Relaxed structures: C2/c GdNbO4(110) on Fd-3m Si(111)

2 cells of GdNbO4(110) on 5 of Si(111), with [1-10] along [1-21]; the film is strained by +3.3% and −0.8% in the plane and −0.7% along its normal. The learned potential PET-MAD placed the film on the substrate, for up to three pairs of terminations. DFT then relaxed up to 6 Å on each side of the interface, with the rest of the substrate held and the rest of the film rigid, and the same atoms of each slab alone.

The interface (16 Gd, 5 H, 16 Nb, 64 O and 80 Si atoms), relaxed in r2SCAN+rVV10:
181
Lattice="0 6.6516 0 -9.6007 -3.3258 0 0 0 57.6" pbc="T T F"
H -9.589 -3.32 6.772
H -7.669 0.006 6.772
H -3.829 0.006 6.772
H -5.749 3.332 6.772
H -1.909 3.332 6.772
Si -9.592 -3.322 8.266
Si -7.672 0.004 8.266
Si -3.832 0.004 8.266
Si -5.752 3.33 8.266
Si -1.911 3.33 8.266
Si -7.673 -2.215 9.022
Si -9.593 1.111 9.022
Si -5.753 1.111 9.022
Si -1.913 1.111 9.022
Si -3.833 4.437 9.022
Si -7.671 -2.214 11.371
Si -9.591 1.112 11.371
Si -5.751 1.112 11.371
Si -1.911 1.112 11.371
Si -3.831 4.438 11.371
Si -9.591 -1.106 12.151
Si -5.751 -1.106 12.151
Si -7.671 2.22 12.151
Si -3.831 2.22 12.151
Si -1.911 5.546 12.151
Si -5.76 -1.109 14.498
Si -7.681 2.217 14.498
Si -3.84 2.217 14.498
Si 0 2.217 14.498
Si -1.92 5.543 14.498
Si -7.681 0 15.281
Si -3.84 0 15.281
Si 0 0 15.281
Si -5.76 3.326 15.281
Si -1.92 3.326 15.281
Si -7.681 0 17.633
Si -3.84 0 17.633
Si 0 0 17.633
Si -5.76 3.326 17.633
Si -1.92 3.326 17.633
Si -7.681 -2.217 18.417
Si -5.76 1.109 18.417
Si -1.92 1.109 18.417
Si -3.84 4.434 18.417
Si 0 4.434 18.417
Si -7.681 -2.217 20.769
Si -5.76 1.109 20.769
Si -1.92 1.109 20.769
Si -3.84 4.434 20.769
Si 0 4.434 20.769
Si -5.76 -1.109 21.553
Si -7.681 2.217 21.553
Si -3.84 2.217 21.553
Si 0 2.217 21.553
Si -1.92 5.543 21.553
Si -5.76 -1.109 23.904
Si -7.681 2.217 23.904
Si -3.84 2.217 23.904
Si 0 2.217 23.904
Si -1.92 5.543 23.904
Si -7.681 0 24.688
Si -3.84 0 24.688
Si 0 0 24.688
Si -5.76 3.326 24.688
Si -1.92 3.326 24.688
Si -7.691 -0.017 27.02
Si -3.852 0.011 27.049
Si -0.003 0.006 27.025
Si -5.747 3.328 27.056
Si -1.945 3.285 27.06
Si -0.013 4.432 27.719
Si -7.669 -2.229 27.826
Si -5.807 1.106 27.814
Si -3.832 4.464 27.85
Si -1.914 1.052 27.881
Si -0.027 4.393 30.025
Si -7.76 -2.191 30.196
Si -5.859 1.138 30.16
Si -3.844 4.394 30.22
Si -1.916 1.028 30.251
Si -3.891 2.129 30.807
Si -5.757 -1.051 30.966
Si -7.823 2.197 30.998
Si -0.09 2.299 31.02
Si -1.848 5.397 31.075
O -5.778 -0.855 32.679
O -8.118 2.271 32.669
O -1.573 4.824 32.683
Gd -8.029 -1.958 33.179
Gd -3.212 3.013 33.371
O -0.265 0.316 33.92
O -3.017 0.764 33.898
O -5.329 2.068 33.91
Nb -9.56 1.466 33.953
Nb -4.609 -0.141 34.142
O -8.451 -0.043 34.363
O -3.849 4.841 34.557
O -6.759 -2.273 35.017
O -1.686 2.802 35.004
Nb -1.267 0.99 35.395
Nb -6.029 2.734 35.511
O -0.557 5.216 35.712
O -5.354 0.198 35.819
O -7.412 1.784 36.322
O -9.372 -2.083 36.5
Gd -7.511 -0.581 36.526
O -2.53 0.1 36.473
O -4.48 2.879 36.517
Gd -2.61 4.403 36.585
O -6.858 4.112 37.749
Gd -4.131 0.971 37.83
O -2.099 2.48 37.81
Gd -8.959 2.667 37.784
O -8.808 0.222 38.239
O -4.008 5.211 38.239
O -6.175 0.019 38.554
O -1.374 5.007 38.554
Nb -0.761 2.723 39.048
Nb -5.561 4.386 39.048
O -0.1 1.006 39.31
O -4.9 2.668 39.31
O -3.095 0.596 39.814
O -7.895 2.259 39.814
Nb -7.23 0.542 40.078
Nb -2.43 5.531 40.078
O -6.619 -1.745 40.572
O -1.818 3.244 40.572
O -8.782 -0.284 40.888
O -3.982 4.704 40.888
Gd -8.659 -2.728 41.323
O -5.826 0.795 41.27
Gd -3.858 2.261 41.323
O -1.026 5.783 41.27
Gd -5.345 -1.087 42.552
O -3.37 0.377 42.602
O -8.17 2.039 42.602
Gd -0.545 3.902 42.552
O -0.417 1.458 42.989
O -5.217 3.121 42.989
O -7.384 -2.071 43.303
O -2.584 2.918 43.303
Nb -1.97 0.634 43.798
Nb -6.771 2.296 43.798
O -6.11 0.579 44.059
O -1.309 5.567 44.059
O -9.104 0.169 44.564
O -4.304 5.158 44.564
Nb -8.44 -1.547 44.827
Nb -3.639 3.441 44.827
O -3.028 1.154 45.321
O -7.828 2.817 45.321
O -0.39 0.952 45.637
O -5.191 2.614 45.637
O -7.04 -1.309 46.002
Gd -5.089 0.178 46.05
O -2.24 3.679 46.002
Gd -0.289 5.166 46.05
O -9.395 -0.024 47.321
Gd -1.757 1.767 47.253
Gd -6.558 3.429 47.253
O -4.595 4.965 47.321
O -1.711 -0.584 47.591
O -6.512 1.079 47.591
O -3.811 0.856 48.117
O -8.612 2.519 48.117
Nb -7.995 0.273 48.494
Nb -3.195 5.262 48.494
O -7.371 -1.511 48.677
O -2.571 3.478 48.677
O -0.776 1.379 49.35
O -5.576 3.042 49.35
Nb -4.758 1.349 49.722
Nb -9.558 3.011 49.722
O -4.212 -0.976 50.035
O -9.012 0.687 50.035
O -6.31 0.428 50.342
O -1.51 5.417 50.342
Gd -6.29 -1.825 50.444
Gd -1.49 3.164 50.444
O -3.496 1.945 50.915
O -8.296 3.608 50.915

The strained slab of C2/c GdNbO4(110) alone (16 Gd, 16 Nb and 64 O atoms), relaxed in r2SCAN+rVV10:
96
Lattice="0 6.6516 0 -9.6007 -3.3258 0 0 0 32" pbc="T T F"
O -5.636 -0.772 6.972
O -0.836 4.216 6.972
Gd -7.653 -2.019 7.405
Gd -2.852 2.97 7.405
O -2.818 0.691 7.581
O -7.619 2.354 7.581
O -0.143 0.405 7.865
O -4.943 2.068 7.865
Nb -4.398 -0.197 8.191
Nb -9.198 1.466 8.191
O -8.408 -0.249 8.532
O -3.607 4.74 8.532
O -1.796 2.632 9.209
O -6.596 4.296 9.209
Nb -1.187 0.834 9.386
Nb -5.987 2.497 9.386
O -5.377 0.279 9.79
O -0.577 5.268 9.79
O -2.683 0.051 10.29
O -7.483 1.714 10.29
O -9.401 -2.156 10.575
O -4.601 2.833 10.575
Gd -7.435 -0.652 10.65
Gd -2.635 4.336 10.651
Gd -4.108 0.953 11.863
O -2.129 2.424 11.92
Gd -8.909 2.616 11.863
O -6.93 4.087 11.92
O -8.796 0.179 12.304
O -3.995 5.168 12.304
O -6.162 -0.024 12.619
O -1.362 4.964 12.619
Nb -0.748 2.68 13.113
Nb -5.549 4.343 13.113
O -0.087 0.963 13.374
O -4.888 2.625 13.374
O -3.082 0.553 13.879
O -7.883 2.216 13.879
Nb -7.218 0.499 14.143
Nb -2.417 5.488 14.143
O -6.606 -1.788 14.636
O -1.806 3.2 14.636
O -8.77 -0.328 14.953
O -3.969 4.661 14.953
O -5.814 0.752 15.335
O -1.014 5.74 15.335
Gd -8.646 -2.771 15.387
Gd -3.846 2.218 15.387
Gd -5.333 -1.13 16.617
Gd -0.532 3.858 16.617
O -3.357 0.333 16.666
O -8.158 1.996 16.666
O -0.404 1.415 17.053
O -5.205 3.078 17.053
O -7.372 -2.114 17.368
O -2.571 2.874 17.368
Nb -1.958 0.591 17.862
Nb -6.758 2.253 17.862
O -6.097 0.536 18.124
O -1.297 5.524 18.124
O -9.092 0.126 18.629
O -4.292 5.115 18.629
Nb -8.427 -1.59 18.892
Nb -3.627 3.398 18.892
O -3.015 1.111 19.386
O -7.816 2.774 19.386
O -0.378 0.908 19.702
O -5.178 2.571 19.702
O -7.027 -1.352 20.067
Gd -5.077 0.135 20.115
O -2.227 3.636 20.067
Gd -0.277 5.123 20.115
Gd -1.745 1.723 21.317
Gd -6.545 3.386 21.317
O -9.383 -0.067 21.385
O -4.582 4.922 21.385
O -6.499 1.036 21.656
O -1.699 6.025 21.656
O -3.799 0.813 22.182
O -8.599 2.476 22.182
Nb -7.983 0.23 22.559
Nb -3.183 5.219 22.559
O -7.359 -1.554 22.742
O -2.559 3.435 22.742
O -0.763 1.336 23.415
O -5.564 2.999 23.415
Nb -4.745 1.305 23.787
Nb -9.546 2.968 23.787
O -4.2 -1.019 24.1
O -9 0.644 24.1
O -6.298 0.385 24.407
O -1.498 5.374 24.407
Gd -6.278 -1.868 24.508
Gd -1.477 3.121 24.508
O -3.483 1.902 24.98
O -8.284 3.565 24.98
